Relaxed point defects in CdLi4Ge2Te3Se4 (C2)

Each is one defect in a periodic cell, named by the atoms that it adds and removes. Nearby atoms may have rearranged, and its site needn't be the most stable one. Unless it was free, the lattice is the bulk crystal's, which may come from another functional.

One interstitial Se atom (Cd4Ge8Li16Se17Te12, charge -3, atomic moments summing to 0.6 μB), loosely relaxed in r2SCAN+rVV10:
57
Lattice="1.1941 6.1199 -9.2361 1.1941 -6.1199 -9.2361 -13.0904 0 0.022" pbc="T T T"
Se 0.692 0.292 -16.645
Li -1.8 0.527 -16.457
Se -3.575 -1.289 -16.368
Ge -5.554 -0.057 -15.849
Se -7.454 -1.277 -15.187
Se -1.336 2.15 -14.576
Li -9.052 0.533 -14.43
Te 1.78 -1.483 -14.108
Te -4.989 1.485 -13.831
Li -0.352 0.232 -13.386
Li -6.934 -2.747 -13.239
Se -2.153 -1.311 -12.584
Se -8.585 2.004 -12.373
Ge -10.566 -3.06 -12.053
Li -1.334 2.765 -12.032
Ge -4.037 -0.075 -11.788
Ge -10.607 3.063 -11.784
Se 0.751 1.496 -11.383
Se -5.969 -1.494 -11.322
Se 0.712 -4.298 -11.195
Li -7.715 0.23 -10.869
Li -1.246 -2.779 -10.817
Te -9.715 -1.444 -10.194
Te -2.928 1.677 -9.961
Te -3.138 -4.539 -9.878
Te -9.946 4.602 -9.789
Cd -5.151 3.287 -9.287
Cd -5.273 -2.865 -9.189
Cd 1.117 -0.063 -9.218
Cd -11.451 -5.399 -8.91
Te -1.232 3.922 -8.803
Te -7.372 -4.636 -8.62
Te -7.397 1.685 -8.541
Te -0.99 -1.672 -8.356
Li -8.969 -2.613 -7.888
Li -2.73 0.237 -7.589
Li -9.514 3.144 -7.568
Se -4.783 -1.155 -7.183
Se -11.397 1.536 -7.122
Se -10.708 -3.902 -6.915
Ge -0.26 2.823 -6.691
Ge -6.642 0.172 -6.59
Ge -0.202 -3.49 -6.455
Se -8.499 -1.106 -6.019
Se -1.988 1.621 -5.675
Li -3.794 3.347 -5.295
Li -10.528 0.181 -5.195
Li -4.404 -2.493 -5.146
Te -5.967 1.737 -4.57
Te 0.525 -1.501 -4.47
Li -8.048 -2.611 -4.089
Li -1.391 0.269 -3.678
Se -9.891 1.738 -3.366
Se -3.474 -1.082 -3.331
Ge -5.277 0.128 -2.547
Se -7.128 -1.298 -2.114
Li -9.202 0.075 -1.622

One interstitial Te atom (Cd4Ge8Li16Se16Te13, charge -2), relaxed in r2SCAN+rVV10:
57
Lattice="1.1941 6.1199 -9.2361 1.1941 -6.1199 -9.2361 -13.0904 0 0.022" pbc="T T T"
Li -1.755 0.064 -16.857
Ge -5.544 -0.083 -15.864
Se -7.339 -1.369 -15.116
Ge 1.278 2.081 -14.891
Se -1.559 1.115 -14.71
Li -9.097 0.282 -14.527
Te 1.781 -1.449 -13.799
Te -5.006 1.469 -13.818
Li -6.727 -2.739 -13.146
Li -0.354 0.146 -12.81
Se -2.386 -1.462 -12.645
Se -8.624 1.891 -12.611
Ge -10.539 -3.082 -11.851
Ge -4.102 -0.097 -11.894
Ge -10.456 3.196 -11.912
Se 0.658 -4.402 -11.367
Se 0.797 1.852 -11.261
Se -5.948 -1.388 -11.194
Li -7.825 0.226 -10.965
Li -1.257 3.264 -10.955
Li -1.257 -2.829 -10.902
Te -3.355 1.67 -10.146
Te -3.11 -4.644 -9.986
Te -9.642 -1.518 -9.99
Te -9.643 4.665 -9.952
Cd -5.582 3.268 -9.532
Cd -11.858 -5.981 -9.261
Cd -5.208 -2.945 -9.131
Te -0.847 -1.002 -9.055
Cd -11.585 0.359 -9.141
Te -7.618 1.556 -8.592
Te -0.936 4.583 -8.512
Te -7.464 -4.494 -8.422
Li -2.809 0.301 -7.786
Li -9.517 -2.821 -7.598
Li -9.425 3.323 -7.645
Se -4.929 4.712 -7.369
Se -11.144 -4.57 -7.222
Te -1.825 -3.079 -7.213
Se -4.776 -1.257 -7.1
Se -11.271 1.844 -6.974
Ge -6.719 0.03 -6.697
Ge -0.151 3.077 -6.565
Se -8.634 -1.117 -6.012
Se -2.013 1.831 -5.918
Li -3.922 3.409 -5.511
Li -4.028 -2.883 -5.182
Li -10.391 0.4 -5.125
Te -12.337 -1.44 -4.667
Te -5.927 1.624 -4.744
Li -8.104 -2.615 -4.125
Li -1.336 0.269 -4.063
Se -3.292 -1.219 -3.438
Se -9.81 1.882 -3.264
Ge -5.143 0.043 -2.757
Se -7.14 -1.187 -2.315
Li -8.979 0.319 -1.545

One interstitial Te atom (Cd4Ge8Li16Se16Te13, charge -1, atomic moments summing to 0.6 μB), loosely relaxed in r2SCAN+rVV10:
57
Lattice="1.1941 6.1199 -9.2361 1.1941 -6.1199 -9.2361 -13.0904 0 0.022" pbc="T T T"
Li -1.656 0.204 -16.748
Ge -5.502 -0.07 -15.888
Se -7.296 -1.323 -15.09
Se -1.084 1.294 -14.579
Li -9.144 0.201 -14.422
Te -4.789 1.536 -13.945
Te 1.729 -1.488 -13.748
Li -6.772 -2.758 -13.149
Se -2.442 -1.509 -12.74
Li -0.394 -0.043 -12.598
Se -8.6 1.876 -12.619
Ge -4.119 -0.094 -11.984
Ge -10.416 3.149 -11.859
Ge -10.551 -3.111 -11.823
Se 0.633 -4.392 -11.279
Se -5.997 -1.324 -11.264
Se 0.859 1.786 -11.231
Li -1.345 -2.866 -10.966
Li -1.225 3.221 -10.969
Li -7.86 0.263 -10.898
Te -3.397 1.675 -10.221
Te -3.208 -4.636 -10.008
Te -9.616 -1.593 -9.948
Te -9.651 4.652 -9.917
Cd -5.573 3.28 -9.485
Cd 1.18 -6.051 -9.261
Te -0.795 -0.826 -9.306
Cd -5.302 -2.905 -9.207
Cd -11.393 0.377 -9.081
Te -7.619 1.587 -8.532
Te -0.993 4.541 -8.492
Te -7.505 -4.517 -8.444
Li -2.832 0.31 -7.872
Li -9.428 3.352 -7.577
Li -9.561 -2.922 -7.55
Te -1.655 -2.74 -7.504
Se -4.843 4.783 -7.388
Se -4.803 -1.246 -7.163
Se -11.237 -4.677 -7.115
Se -11.27 1.852 -6.924
Ge -6.759 -0.002 -6.672
Ge -0.182 3.047 -6.543
Se -8.657 -1.193 -6.007
Se -2.02 1.746 -5.939
Ge -0.03 -3.813 -5.807
Li -3.971 3.306 -5.581
Li -3.793 -2.766 -5.306
Li -10.423 0.321 -5.135
Te -5.981 1.595 -4.728
Te -12.454 -1.431 -4.527
Li -8 -2.71 -4.159
Li -1.459 0.333 -3.952
Se -3.337 -1.224 -3.387
Se -9.854 1.842 -3.288
Ge -5.227 -0.002 -2.746
Se -7.204 -1.238 -2.301
Li -9.01 0.302 -1.565

One interstitial Cd atom (Cd5Ge8Li16Se16Te12, charge +2), relaxed in r2SCAN+rVV10:
57
Lattice="1.1941 6.1199 -9.2361 1.1941 -6.1199 -9.2361 -13.0904 0 0.022" pbc="T T T"
Cd 2.376 0.04 -18.405
Li -1.61 0.227 -16.663
Se -3.609 -1.265 -16.527
Ge -5.504 -0.047 -15.813
Se -7.36 -1.233 -15.078
Se -0.851 1.908 -15.011
Li -9.164 0.361 -14.398
Te -11.285 -1.435 -13.751
Te -4.614 1.48 -13.84
Li -6.714 3.334 -13.262
Li -6.879 -2.696 -13.146
Li -0.267 0.336 -13.135
Se -2.099 -1.399 -12.587
Se -8.531 1.789 -12.452
Ge -3.996 -0.119 -11.853
Ge -10.526 -3.014 -11.784
Ge -10.407 2.977 -11.766
Se 0.664 -4.426 -11.3
Se -5.87 -1.388 -11.25
Se 0.734 1.744 -11.278
Li -1.166 3.341 -10.889
Li -7.766 0.165 -10.756
Cd -1.224 -2.725 -10.429
Te -3.072 1.504 -10.062
Te -9.73 -1.511 -9.859
Te -9.702 4.618 -9.916
Te -3.319 -4.587 -9.815
Cd -5.28 3.115 -9.269
Cd -5.455 -2.846 -9.07
Cd -11.746 0.285 -9.138
Te -7.565 -4.545 -8.383
Te -7.455 1.547 -8.413
Te -1.011 4.565 -8.408
Te -0.836 -1.301 -8.142
Li -2.998 0.322 -7.594
Li -9.371 3.297 -7.551
Li -9.477 -2.828 -7.457
Se -11.356 -4.46 -7.104
Se -4.772 -1.316 -7.018
Se -11.316 1.802 -7.009
Ge -6.674 -0.019 -6.523
Ge -0.121 3.083 -6.495
Ge -0.083 -3.15 -6.438
Se -8.56 -1.173 -5.815
Se -2.011 1.823 -5.821
Li -3.935 3.472 -5.504
Li -10.345 0.426 -5.171
Li -3.825 -2.593 -5.073
Te -12.256 -1.582 -4.533
Te -5.97 1.633 -4.537
Li -1.098 0.216 -4.116
Li -3.13 1.844 -3.482
Se -3.215 -0.978 -3.232
Se -9.889 1.845 -3.203
Ge -5.252 -0.006 -2.578
Se -7.07 -1.377 -2.082
Li -8.966 0.222 -1.534

One interstitial Ge atom (Cd4Ge9Li16Se16Te12, charge +4), loosely relaxed in r2SCAN+rVV10:
57
Lattice="1.1941 6.1199 -9.2361 1.1941 -6.1199 -9.2361 -13.0904 0 0.022" pbc="T T T"
Li -1.655 0.258 -16.588
Se -3.587 -1.284 -16.409
Ge -5.49 -0.077 -15.739
Se -7.337 -1.35 -15.132
Se -1.06 2.081 -14.998
Li -9.204 0.168 -14.654
Li -2.692 -2.439 -14.47
Te 1.724 -1.43 -13.855
Te -4.674 1.388 -13.714
Li -0.396 0.383 -13.221
Li -6.825 -2.692 -13.1
Li -6.646 3.373 -13.133
Se -8.556 1.712 -12.824
Li -1.712 -3.946 -12.487
Se -1.966 -1.359 -12.237
Ge -10.367 2.899 -12.009
Ge -10.43 -2.874 -11.843
Ge -3.94 -0.178 -11.727
Se 0.739 1.782 -11.456
Se 0.754 -4.494 -11.361
Se -5.833 -1.442 -11.149
Li -7.703 0.25 -10.918
Li -1.186 3.233 -10.861
Te -9.451 4.431 -10.131
Te -3.165 1.624 -10.046
Te -9.689 -1.429 -9.875
Te -3.123 -4.485 -9.721
Ge -0.524 -3.709 -9.512
Cd 1.225 5.473 -9.505
Cd -11.794 0.317 -9.332
Cd -5.355 3.189 -9.178
Cd -5.474 -2.696 -8.871
Te -1.046 -1.316 -8.608
Te -7.44 1.474 -8.389
Te -1.094 4.52 -8.398
Te -7.5 -4.547 -8.318
Se -12.043 -4.28 -7.723
Li -3.286 0.611 -7.58
Li -9.395 3.186 -7.614
Li -9.455 -2.781 -7.44
Se -11.425 1.727 -7.13
Se -4.702 -1.258 -6.836
Ge -0.427 -2.828 -6.455
Ge -0.183 3.02 -6.513
Ge -6.633 0.027 -6.414
Se -2.108 1.874 -5.786
Se -8.491 -1.175 -5.724
Li -10.24 0.515 -5.321
Li -4.04 -2.598 -4.836
Te -12.215 -1.466 -4.665
Te -5.876 1.679 -4.433
Li -1.277 0.124 -4.288
Se -9.918 1.866 -3.279
Se -3.109 -1.037 -3.116
Ge -5.089 0.019 -2.536
Se -6.971 -1.227 -1.973
Li -8.892 0.376 -1.548

One interstitial Ge atom (Cd4Ge9Li16Se16Te12, charge +2), relaxed in r2SCAN+rVV10:
57
Lattice="1.1941 6.1199 -9.2361 1.1941 -6.1199 -9.2361 -13.0904 0 0.022" pbc="T T T"
Li -1.906 0.448 -17.188
Se -3.55 -1.322 -16.313
Ge -5.488 0.037 -15.77
Se -7.332 -1.221 -15.142
Ge -1.057 -1.087 -15.059
Se -0.882 1.679 -15.134
Li -9.147 0.37 -14.459
Te -11.245 -1.467 -13.865
Te -4.779 1.647 -13.818
Li -6.857 -2.65 -13.189
Li -6.9 3.462 -13.169
Li -0.222 0.535 -12.918
Se -2.151 -1.195 -12.55
Se -8.697 1.838 -12.522
Ge -10.535 -3.102 -11.858
Ge -4.068 0.053 -11.864
Ge -10.543 3.032 -11.78
Se 0.648 -4.38 -11.37
Se -5.921 -1.273 -11.323
Se -5.842 4.716 -11.232
Se 0.649 1.831 -11.072
Li -1.336 3.348 -10.917
Li -1.126 -2.742 -10.816
Li -7.86 0.247 -10.826
Te -3.195 -4.431 -10.229
Te -9.759 -1.528 -9.98
Te -3.099 1.499 -9.962
Te -9.678 4.659 -9.985
Cd -11.795 -5.912 -9.277
Cd -5.353 -2.868 -9.262
Cd 1.176 0.039 -9.15
Cd -5.279 3.103 -9.194
Te -7.443 -4.596 -8.49
Te -7.498 1.553 -8.455
Te -0.886 4.664 -8.509
Te -1.044 -1.543 -8.347
Li -9.431 -2.918 -7.65
Li -9.41 3.299 -7.614
Li -2.987 0.24 -7.512
Se -11.336 -4.441 -7.118
Se -4.867 -1.354 -7.132
Se -11.283 1.667 -7.094
Ge -0.026 3.015 -6.656
Ge -0.129 -3.181 -6.569
Ge -6.809 -0.116 -6.611
Se -8.698 -1.3 -5.943
Se -2.062 2.017 -5.94
Li -3.903 -2.735 -5.253
Li -10.512 0.246 -5.145
Li -4.213 3.213 -5.043
Te 0.475 -1.592 -4.565
Te -6.166 1.453 -4.603
Li -1.499 0.435 -4.049
Se -3.294 -1.178 -3.405
Se -9.858 1.863 -3.357
Ge -5.219 -0.078 -2.693
Li -8.932 0.229 -1.677

One interstitial Ge atom (Cd4Ge9Li16Se16Te12, charge +3, atomic moments summing to 0.6 μB), relaxed in r2SCAN+rVV10:
57
Lattice="1.1941 6.1199 -9.2361 1.1941 -6.1199 -9.2361 -13.0904 0 0.022" pbc="T T T"
Li -1.735 0.37 -16.765
Se -3.611 -1.254 -16.463
Ge -5.505 -0.028 -15.779
Se -7.391 -1.224 -15.118
Se -0.885 2.006 -15.051
Li -9.309 0.338 -14.755
Li -2.726 -2.434 -14.511
Te 1.766 -1.442 -13.807
Te -4.648 1.48 -13.788
Li -6.844 -2.668 -13.163
Li -0.327 0.37 -13.208
Li -6.73 3.32 -13.216
Se -8.632 1.685 -12.763
Se -1.987 -1.3 -12.352
Li -1.695 -3.855 -12.341
Ge -10.402 2.908 -11.905
Ge -10.454 -2.943 -11.796
Ge -3.922 -0.104 -11.807
Se 0.696 1.791 -11.374
Se 0.764 -4.511 -11.288
Se -5.838 -1.361 -11.252
Li -7.711 0.278 -10.902
Li -1.216 3.306 -10.813
Te -3.328 -4.401 -9.968
Te -3.145 1.589 -10.011
Te -9.445 4.396 -10.013
Te -9.662 -1.417 -9.902
Cd -11.823 0.252 -9.293
Cd -11.743 5.664 -9.323
Ge -0.553 -4.043 -9.239
Cd -5.336 3.167 -9.207
Cd -5.548 -2.685 -8.996
Te -0.948 -1.466 -8.517
Te -7.544 -4.547 -8.394
Te -7.466 1.508 -8.399
Te -1.033 4.61 -8.371
Li -3.042 0.377 -7.602
Li -9.45 -2.763 -7.503
Li -9.417 3.179 -7.493
Se -11.598 -4.283 -7.44
Se -11.464 1.718 -7.1
Se -4.743 -1.299 -6.937
Ge -6.659 -0.004 -6.479
Ge -0.205 3.041 -6.47
Ge -0.194 -2.902 -6.401
Se -8.536 -1.184 -5.781
Se -2.14 1.895 -5.773
Li -10.295 0.483 -5.275
Li -3.889 -2.607 -4.964
Te -12.254 -1.433 -4.527
Te -5.935 1.645 -4.527
Li -1.306 0.186 -4.192
Se -9.884 1.864 -3.262
Se -3.195 -1.021 -3.13
Ge -5.23 -0.014 -2.604
Se -7.063 -1.345 -2.057
Li -8.921 0.292 -1.585

One interstitial Ge atom (Cd4Ge9Li16Se16Te12, charge +1, atomic moments summing to 0.6 μB), loosely relaxed in r2SCAN+rVV10:
57
Lattice="1.1941 6.1199 -9.2361 1.1941 -6.1199 -9.2361 -13.0904 0 0.022" pbc="T T T"
Li -1.956 0.399 -17.16
Se -3.64 -1.302 -16.298
Ge -5.607 0.004 -15.807
Se -0.85 1.668 -15.178
Se -7.487 -1.204 -15.145
Ge -0.912 -1.114 -15.124
Li -9.263 0.408 -14.445
Te 1.756 -1.36 -13.796
Te -4.829 1.603 -13.831
Li -6.881 -2.668 -13.241
Li -6.86 3.441 -13.122
Li -0.294 0.557 -12.915
Se -2.151 -1.188 -12.536
Se -8.719 1.871 -12.529
Ge -10.517 -3.105 -11.899
Ge -4.07 0.029 -11.867
Ge -10.566 3.071 -11.787
Se 0.665 -4.386 -11.351
Se -5.93 -1.305 -11.346
Se -5.846 4.735 -11.215
Se 0.626 1.863 -11.091
Li -7.849 0.249 -10.86
Li -1.362 3.367 -10.874
Li -1.125 -2.743 -10.832
Te -3.178 -4.457 -10.205
Te -9.737 -1.527 -10.015
Te -3.125 1.503 -9.966
Te -9.695 4.649 -9.949
Cd -5.347 -2.883 -9.271
Cd -11.812 -5.895 -9.234
Cd -11.886 0.038 -9.19
Cd -5.259 3.144 -9.142
Te -7.482 -4.561 -8.509
Te -7.464 1.526 -8.473
Te -0.846 4.625 -8.465
Te -1.04 -1.504 -8.378
Li -9.422 -2.859 -7.673
Li -9.393 3.23 -7.606
Li -2.965 0.278 -7.497
Se -11.326 -4.366 -7.12
Se -4.82 -1.359 -7.149
Se -11.158 1.518 -7.123
Ge -0.14 -3.125 -6.577
Ge -6.758 -0.117 -6.613
Ge 0.103 2.932 -6.589
Se -8.6 -1.351 -5.914
Se -2.076 2.055 -5.93
Li -3.929 -2.795 -5.259
Li -10.422 0.186 -5.145
Li -4.197 3.303 -5.079
Te 0.474 -1.532 -4.567
Te -6.114 1.472 -4.618
Li -1.555 0.468 -4.023
Se -3.316 -1.206 -3.414
Se -9.834 1.817 -3.351
Ge -5.22 -0.073 -2.692
Li -8.952 0.208 -1.642

Se in place of one Li atom (Cd4Ge8Li15Se17Te12, charge +1), loosely relaxed in r2SCAN+rVV10:
56
Lattice="1.1941 6.1199 -9.2361 1.1941 -6.1199 -9.2361 -13.0904 0 0.022" pbc="T T T"
Li -1.677 0.218 -16.844
Se -3.572 -1.369 -16.367
Ge -5.398 0.002 -15.846
Se -7.354 -1.2 -15.099
Se -0.874 1.813 -15.097
Se -8.728 0.867 -14.652
Te -11.245 -1.632 -13.892
Te -4.719 1.55 -13.834
Li -0.175 0.235 -13.293
Li -6.843 -2.762 -13.106
Se -2.068 -1.247 -12.554
Se -8.552 2.056 -12.403
Ge -10.555 -3.139 -11.866
Ge -3.952 -0.065 -11.872
Ge -10.666 3.057 -11.839
Se 0.623 1.66 -11.359
Se 0.667 -4.446 -11.271
Se -5.879 -1.314 -11.308
Li -1.257 -2.894 -10.869
Li -1.276 3.26 -10.86
Li -7.782 0.225 -10.795
Te -3.199 -4.578 -9.977
Te -9.745 -1.495 -10.039
Te -3.18 1.519 -9.99
Te -9.742 4.568 -9.967
Cd 1.145 -6.082 -9.217
Cd -5.353 -2.916 -9.238
Cd 1.171 0.08 -9.248
Cd -5.326 3.186 -9.236
Te -7.495 -4.647 -8.529
Te -1.041 -1.516 -8.492
Te -7.539 1.633 -8.414
Te -0.991 4.546 -8.435
Li -9.272 -2.792 -7.658
Li -2.984 0.176 -7.618
Li -9.62 3.248 -7.557
Se -11.393 -4.145 -7.35
Se -4.883 -1.354 -7.124
Se -11.446 1.628 -7.129
Ge -0.273 -3.032 -6.572
Ge -6.733 0.003 -6.573
Ge -0.245 2.922 -6.553
Se -8.639 -1.173 -5.926
Se -2.142 1.748 -5.9
Li -3.897 -2.691 -5.225
Li -10.459 0.361 -5.215
Li -3.895 3.375 -5.198
Te 0.561 -1.484 -4.608
Te -5.97 1.569 -4.584
Li -7.873 -2.608 -4.098
Li -1.512 0.367 -3.941
Se -3.309 -1.23 -3.307
Se -9.857 1.781 -3.281
Ge -5.186 -0.037 -2.624
Se -7.056 -1.376 -2.096
Li -8.988 0.126 -1.664

Se in place of one Li atom (Cd4Ge8Li15Se17Te12, charge +3), loosely relaxed in r2SCAN+rVV10:
56
Lattice="1.1941 6.1199 -9.2361 1.1941 -6.1199 -9.2361 -13.0904 0 0.022" pbc="T T T"
Li -1.726 0.233 -16.796
Se -3.719 -1.246 -16.418
Ge -5.534 0.021 -15.674
Se -7.484 -1.096 -15.169
Se -0.785 1.803 -15.121
Li -2.754 -2.63 -14.492
Li -9.318 0.373 -14.445
Te 1.77 -1.485 -13.819
Te -4.702 1.654 -13.821
Li -6.839 -2.645 -13.321
Li -0.273 0.345 -13.179
Li -6.848 3.272 -13.095
Se -2.111 -1.201 -12.567
Se -8.7 1.675 -12.475
Ge -10.576 -3.201 -11.953
Ge -3.958 0.015 -11.877
Ge -10.538 2.95 -11.824
Se 0.645 -4.455 -11.367
Se -5.856 -1.323 -11.421
Se 0.643 1.694 -11.291
Li -1.288 -2.888 -10.929
Li -1.284 3.258 -10.834
Li -7.592 0.275 -10.744
Te -3.188 -4.619 -9.975
Te -9.785 -1.438 -10.036
Te -3.232 1.578 -9.964
Te -9.708 4.505 -9.94
Cd -5.068 -2.68 -9.338
Cd -5.405 3.217 -9.251
Cd 1.034 0.272 -9.111
Te -7.304 -4.496 -8.573
Te -0.98 -1.551 -8.516
Te -7.541 1.558 -8.391
Te -1.016 4.596 -8.424
Se -9.351 -2.902 -7.759
Li -2.817 0.263 -7.604
Li -9.479 3.268 -7.508
Se -11.475 -4.556 -7.223
Se -4.693 -1.326 -7.123
Se -11.392 1.742 -7.029
Ge -0.181 -3.048 -6.593
Ge -6.533 0.015 -6.61
Ge -0.222 3.022 -6.542
Se -8.445 -1.26 -5.885
Se -2.125 1.879 -5.866
Li -3.781 -2.712 -5.218
Li -10.44 0.317 -5.216
Te -12.423 -1.554 -4.58
Te -5.988 1.555 -4.581
Li -1.482 0.296 -4.062
Se -3.317 -1.235 -3.285
Se -9.803 1.864 -3.33
Ge -5.205 -0.052 -2.632
Se -7.148 -1.285 -2.064
Li -9.155 0.156 -1.709
Cd -0.058 -0.056 -0.174

Se in place of one Li atom (Cd4Ge8Li15Se17Te12, charge -1), loosely relaxed in r2SCAN+rVV10:
56
Lattice="1.1941 6.1199 -9.2361 1.1941 -6.1199 -9.2361 -13.0904 0 0.022" pbc="T T T"
Li -1.725 0.184 -16.744
Ge -5.439 -0.14 -15.904
Se -7.34 -1.296 -15.244
Se -0.911 1.899 -15.104
Te -11.07 -1.487 -13.962
Te -4.549 1.444 -13.974
Li -6.833 3.004 -13.47
Se -8.22 0.738 -13.413
Li -6.886 -2.716 -13.25
Li -0.092 0.311 -13.338
Se -1.971 -1.27 -12.622
Ge -3.892 -0.113 -11.959
Ge -10.56 -3.07 -11.923
Se -8.606 2.401 -11.697
Ge -10.785 3.308 -11.674
Se 0.589 -4.311 -11.382
Se -5.716 -1.493 -11.368
Se 0.586 1.742 -11.336
Li -7.774 -0.061 -11.08
Li -1.329 -2.839 -10.833
Li -1.33 3.276 -10.835
Te -9.773 -1.568 -9.971
Te -3.217 1.495 -10.049
Te -3.179 -4.658 -9.949
Te -10.032 4.901 -9.794
Cd -5.442 3.106 -9.346
Cd -5.275 -2.944 -9.176
Cd -11.888 0.149 -9.238
Cd 0.913 -5.686 -9.115
Te -7.53 1.372 -8.551
Te -7.444 -4.619 -8.511
Te -0.979 -1.492 -8.472
Te -1.033 4.592 -8.449
Li -9.46 3.206 -7.728
Li -9.49 -3.007 -7.581
Li -2.911 0.229 -7.639
Se -4.782 4.644 -7.259
Se -4.812 -1.328 -7.115
Se -11.384 1.694 -7.143
Se -11.465 -4.448 -6.902
Ge -0.2 -3.058 -6.559
Ge -6.75 -0.081 -6.561
Ge -0.173 3.033 -6.56
Se -8.628 -1.314 -5.91
Se -2.069 1.813 -5.922
Li -3.914 3.357 -5.253
Li -3.885 -2.642 -5.227
Li -10.401 0.339 -5.239
Te 0.54 -1.401 -4.604
Te -6.01 1.535 -4.592
Li -1.529 0.384 -3.98
Se -3.324 -1.217 -3.304
Se -9.864 1.794 -3.276
Ge -5.244 -0.073 -2.623
Se -7.12 -1.459 -2.23
Li -9.059 0.082 -1.625

Se in place of one Li atom (Cd4Ge8Li15Se17Te12, charge -3), loosely relaxed in r2SCAN+rVV10:
56
Lattice="1.1941 6.1199 -9.2361 1.1941 -6.1199 -9.2361 -13.0904 0 0.022" pbc="T T T"
Li -1.71 0.249 -16.958
Se -3.569 -1.255 -16.319
Ge -5.532 0 -15.867
Se -0.812 1.679 -15.153
Se -7.358 -1.265 -15.134
Li -9.261 0.326 -14.76
Li -2.676 -2.662 -14.426
Te 1.745 -1.37 -13.965
Te -4.751 1.574 -13.838
Li -6.704 -2.832 -13.267
Li -0.261 0.364 -13.114
Se -8.873 1.548 -12.618
Li -6.833 2.96 -12.647
Se -2.097 -1.214 -12.507
Ge -10.533 -2.989 -11.996
Ge -4.026 -0.046 -11.88
Ge -10.595 2.915 -11.847
Se 0.613 -4.296 -11.524
Se -5.928 -1.341 -11.342
Se 0.677 1.596 -11.134
Li -1.244 3.211 -10.968
Li -1.258 -2.799 -10.788
Li -7.882 0.183 -10.786
Te -9.812 4.668 -10.099
Te -3.195 -4.541 -10.049
Te -9.644 -1.721 -9.969
Te -3.183 1.543 -10.018
Cd 1.068 -5.924 -9.441
Cd -5.396 -2.969 -9.237
Cd -5.29 3.264 -9.152
Cd -11.629 -0.012 -8.988
Te -7.465 1.719 -8.665
Te -1.04 4.628 -8.635
Te -7.646 -4.522 -8.418
Te -0.893 -1.473 -8.42
Li -9.372 3.327 -7.733
Li -2.967 0.173 -7.629
Se -11.367 -4.403 -7.365
Se -4.692 -1.522 -7.214
Se -11.351 1.846 -7.096
Se -9.607 -1.457 -6.84
Ge -6.95 -0.314 -6.655
Ge -0.18 3.141 -6.693
Ge -0.148 -3.211 -6.643
Se -2.075 1.932 -6.03
Li -3.802 -2.77 -5.315
Li -10.669 0.23 -5.258
Se -8.628 -1.187 -4.676
Te -5.808 1.603 -4.745
Te 0.439 -1.654 -4.581
Li -1.514 0.405 -4.139
Se -9.932 1.836 -3.478
Se -3.255 -1.215 -3.391
Ge -5.143 0.061 -2.784
Se -6.973 -1.24 -1.977
Li -9.009 0.269 -1.711

Se in place of one Li atom (Cd4Ge8Li15Se17Te12, charge +2, atomic moments summing to 0.6 μB), loosely relaxed in r2SCAN+rVV10:
56
Lattice="1.1941 6.1199 -9.2361 1.1941 -6.1199 -9.2361 -13.0904 0 0.022" pbc="T T T"
Li -1.708 0.206 -16.808
Se -3.676 -1.283 -16.358
Ge -5.511 -0.008 -15.671
Se -7.472 -1.122 -15.167
Se -0.877 1.837 -15.136
Li -2.681 -2.637 -14.454
Li -9.303 0.386 -14.46
Te 1.783 -1.508 -13.908
Te -4.714 1.639 -13.801
Li -6.877 -2.66 -13.284
Li -0.255 0.329 -13.262
Li -6.77 3.334 -12.947
Se -2.092 -1.191 -12.525
Se -8.669 1.751 -12.521
Ge -10.593 -3.18 -11.987
Ge -3.964 0.012 -11.864
Ge -10.543 2.972 -11.868
Se 0.621 -4.475 -11.447
Se -5.876 -1.304 -11.397
Se 0.653 1.682 -11.357
Li -1.256 -2.902 -10.92
Li -1.261 3.252 -10.912
Li -7.751 0.204 -10.787
Te -9.796 -1.565 -10.055
Te -3.183 -4.581 -9.952
Te -3.227 1.621 -9.997
Te -9.765 4.526 -9.955
Cd -5.091 -2.654 -9.303
Cd 1.128 0.15 -9.245
Cd -5.398 3.238 -9.219
Te -0.972 -1.557 -8.536
Te -1.044 4.549 -8.492
Te -7.335 -4.438 -8.438
Te -7.54 1.548 -8.428
Li -2.763 0.295 -7.671
Li -9.49 3.254 -7.532
Se -11.547 -4.63 -7.225
Se -9.204 -3.068 -7.202
Se -4.655 -1.24 -7.131
Se -11.395 1.687 -7.139
Ge -0.205 -3.113 -6.637
Ge -6.497 0.097 -6.592
Ge -0.2 2.992 -6.615
Se -2.098 1.857 -5.9
Se -8.3 -1.21 -5.717
Li -10.439 0.285 -5.291
Li -3.856 -2.676 -5.237
Te -12.444 -1.566 -4.646
Te -5.949 1.646 -4.562
Li -1.493 0.258 -4.102
Se -9.851 1.819 -3.402
Se -3.377 -1.215 -3.295
Ge -5.232 0.005 -2.609
Se -7.182 -1.167 -1.944
Li -9.23 0.259 -1.631
Cd -0.116 -0.009 -0.202
